Relaxed structures: P63/mmc WSe2(0001) on P63mc CdSe(0001)A

7 cells of WSe2(0001) on 4 of CdSe(0001)A, with [41-50] along [11-20]; the film is strained by −0.8% and −0.8% in the plane and +0.8% along its normal. The learned potential PET-MAD placed the film on the substrate, for up to three pairs of terminations. DFT then relaxed up to 6 Å on each side of the interface, with the rest of the substrate held and the rest of the film rigid, and the same atoms of each slab alone.

The interface (28 Cd, 84 Se and 28 W atoms), relaxed in r2SCAN+rVV10:
140
Lattice="8.6569 0 0 -4.3285 7.4971 0 0 0 64" pbc="T T F"
Se 2.164 1.189 7.221
Se -0.056 5.033 7.224
Se 4.388 5.036 7.226
Cd 0.44 2.755 8.306
Cd 3.894 2.754 8.3
Cd 2.164 5.75 8.299
Cd -2.161 6.254 8.31
Se -0.002 2.505 10.898
Se 4.327 2.504 10.896
Se 2.164 6.253 10.894
Se -2.165 6.254 10.968
Cd 2.163 1.253 11.789
Cd 6.491 1.254 11.782
Cd -0.002 5.006 11.788
Cd 4.331 5.004 11.788
Se 2.164 1.25 14.437
Se 6.493 1.25 14.437
Se 0 4.998 14.437
Se 4.329 4.998 14.437
Cd 0 2.499 15.309
Cd 4.329 2.499 15.309
Cd -2.164 6.248 15.309
Cd 2.164 6.248 15.309
Se 0 2.499 17.962
Se 4.329 2.499 17.962
Se -2.164 6.248 17.962
Se 2.164 6.248 17.962
Cd 2.164 1.25 18.833
Cd 6.493 1.25 18.833
Cd 0 4.998 18.833
Cd 4.329 4.998 18.833
Se 2.164 1.25 21.486
Se 6.493 1.25 21.486
Se 0 4.998 21.486
Se 4.329 4.998 21.486
Cd 0 2.499 22.358
Cd 4.329 2.499 22.358
Cd -2.164 6.248 22.358
Cd 2.164 6.248 22.358
Se 0 2.499 25.01
Se 4.329 2.499 25.01
Se -2.164 6.248 25.01
Se 2.164 6.248 25.01
Cd 6.49 1.272 25.788
Cd -0.021 4.988 25.793
Cd 4.345 4.989 25.779
Cd 2.161 1.249 26.161
Se 6.51 1.235 28.399
Se 4.343 4.944 28.39
Se -0.016 4.985 28.407
Cd 2.178 6.217 28.581
Se 2.161 1.226 28.995
Cd -0.166 2.59 29.608
Cd 4.512 2.551 29.605
Cd -2.181 6.017 29.61
Se 6.49 3.713 31.046
Se 4.02 0.807 33.645
Se 1.54 2.954 33.646
Se -3.408 7.23 33.645
Se 7.113 1.859 33.664
Se 4.611 4.026 33.668
Se -0.915 5.11 33.668
Se 2.16 6.163 33.66
W 7.73 0.085 35.341
W 2.161 1.164 35.319
W 5.253 2.238 35.324
W -0.315 3.307 35.324
W 2.769 4.379 35.343
W -2.783 5.448 35.324
W 0.312 6.529 35.344
Se 4.011 0.82 37.004
Se 7.106 1.88 37.004
Se 1.534 2.941 37.003
Se 4.635 4.021 37.005
Se -0.932 5.091 37.006
Se 2.161 6.163 37.02
Se -3.394 7.232 37.003
Se 5.859 0.446 40.371
Se 0.294 1.517 40.371
Se 3.385 2.588 40.371
Se 6.477 3.659 40.371
Se 0.912 4.73 40.371
Se 4.004 5.801 40.371
Se -1.561 6.872 40.371
W 7.713 0.089 42.047
W 2.148 1.16 42.047
W 5.239 2.231 42.047
W -0.326 3.302 42.047
W 2.766 4.373 42.047
W -2.799 5.444 42.047
W 0.293 6.515 42.047
Se 5.858 0.447 43.724
Se 0.293 1.518 43.724
Se 3.385 2.589 43.724
Se 6.476 3.66 43.724
Se 0.911 4.731 43.724
Se 4.003 5.802 43.724
Se -1.562 6.873 43.724
Se 7.703 0.091 46.964
Se 2.138 1.163 46.964
Se 5.23 2.233 46.964
Se -0.336 3.304 46.964
Se 2.756 4.375 46.964
Se -2.809 5.447 46.964
Se 0.283 6.518 46.964
W 5.848 0.449 48.64
W 0.283 1.52 48.64
W 3.375 2.591 48.64
W 6.466 3.662 48.64
W 0.901 4.733 48.64
W 3.993 5.804 48.64
W -1.572 6.875 48.64
Se 7.704 0.092 50.316
Se 2.139 1.163 50.316
Se 5.23 2.234 50.316
Se -0.335 3.305 50.316
Se 2.757 4.376 50.316
Se -2.808 5.447 50.316
Se 0.283 6.518 50.316
Se 5.855 0.446 53.629
Se 0.29 1.517 53.629
Se 3.382 2.589 53.629
Se 6.473 3.659 53.629
Se 0.908 4.731 53.629
Se 4 5.801 53.629
Se -1.565 6.872 53.629
W 7.709 0.09 55.3
W 2.144 1.161 55.3
W 5.235 2.232 55.3
W -0.33 3.303 55.3
W 2.762 4.374 55.3
W -2.803 5.445 55.3
W 0.289 6.516 55.3
Se 5.856 0.449 56.973
Se 0.29 1.52 56.973
Se 3.382 2.591 56.973
Se 6.474 3.662 56.973
Se 0.909 4.733 56.973
Se 4 5.804 56.973
Se -1.565 6.875 56.973

The strained slab of P63/mmc WSe2(0001) alone (56 Se and 28 W atoms), relaxed in r2SCAN+rVV10:
84
Lattice="8.6569 0 0 -4.3285 7.4971 0 0 0 38.4" pbc="T T F"
Se 4.004 0.784 7.565
Se 7.096 1.855 7.565
Se 1.531 2.926 7.565
Se 4.622 3.997 7.565
Se -0.943 5.068 7.565
Se 2.149 6.139 7.565
Se -3.416 7.21 7.565
W 7.716 0.07 9.239
W 2.151 1.141 9.239
W 5.242 2.212 9.239
W -0.323 3.283 9.239
W 2.769 4.354 9.239
W -2.796 5.425 9.239
W 0.296 6.496 9.239
Se 4.005 0.784 10.913
Se 7.097 1.855 10.913
Se 1.531 2.926 10.913
Se 4.623 3.997 10.913
Se -0.942 5.068 10.913
Se 2.15 6.139 10.913
Se -3.416 7.21 10.913
Se 5.86 0.425 14.179
Se 0.295 1.496 14.179
Se 3.387 2.568 14.179
Se 6.479 3.639 14.179
Se 0.913 4.71 14.179
Se 4.005 5.781 14.179
Se -1.56 6.852 14.179
W 7.714 0.068 15.855
W 2.149 1.139 15.855
W 5.241 2.21 15.855
W -0.324 3.281 15.855
W 2.767 4.353 15.855
W -2.798 5.423 15.855
W 0.294 6.495 15.855
Se 5.86 0.426 17.531
Se 0.294 1.497 17.531
Se 3.386 2.568 17.531
Se 6.478 3.639 17.531
Se 0.913 4.71 17.531
Se 4.005 5.781 17.531
Se -1.561 6.852 17.531
Se 7.704 0.071 20.771
Se 2.139 1.142 20.771
Se 5.231 2.213 20.771
Se -0.334 3.284 20.771
Se 2.757 4.355 20.771
Se -2.808 5.426 20.771
Se 0.284 6.497 20.771
W 5.849 0.428 22.447
W 0.284 1.499 22.447
W 3.376 2.57 22.447
W 6.468 3.641 22.447
W 0.903 4.712 22.447
W 3.994 5.783 22.447
W -1.571 6.854 22.447
Se 7.705 0.071 24.123
Se 2.14 1.142 24.123
Se 5.232 2.213 24.123
Se -0.333 3.284 24.123
Se 2.758 4.355 24.123
Se -2.807 5.426 24.123
Se 0.285 6.497 24.123
Se 5.857 0.425 27.437
Se 0.291 1.496 27.437
Se 3.383 2.568 27.437
Se 6.475 3.639 27.437
Se 0.91 4.71 27.437
Se 4.001 5.781 27.437
Se -1.564 6.852 27.437
W 7.71 0.069 29.107
W 2.145 1.14 29.107
W 5.237 2.211 29.107
W -0.328 3.282 29.107
W 2.763 4.353 29.107
W -2.802 5.424 29.107
W 0.29 6.495 29.107
Se 5.857 0.428 30.781
Se 0.292 1.499 30.781
Se 3.384 2.57 30.781
Se 6.475 3.641 30.781
Se 0.91 4.712 30.781
Se 4.002 5.784 30.781
Se -1.563 6.854 30.781
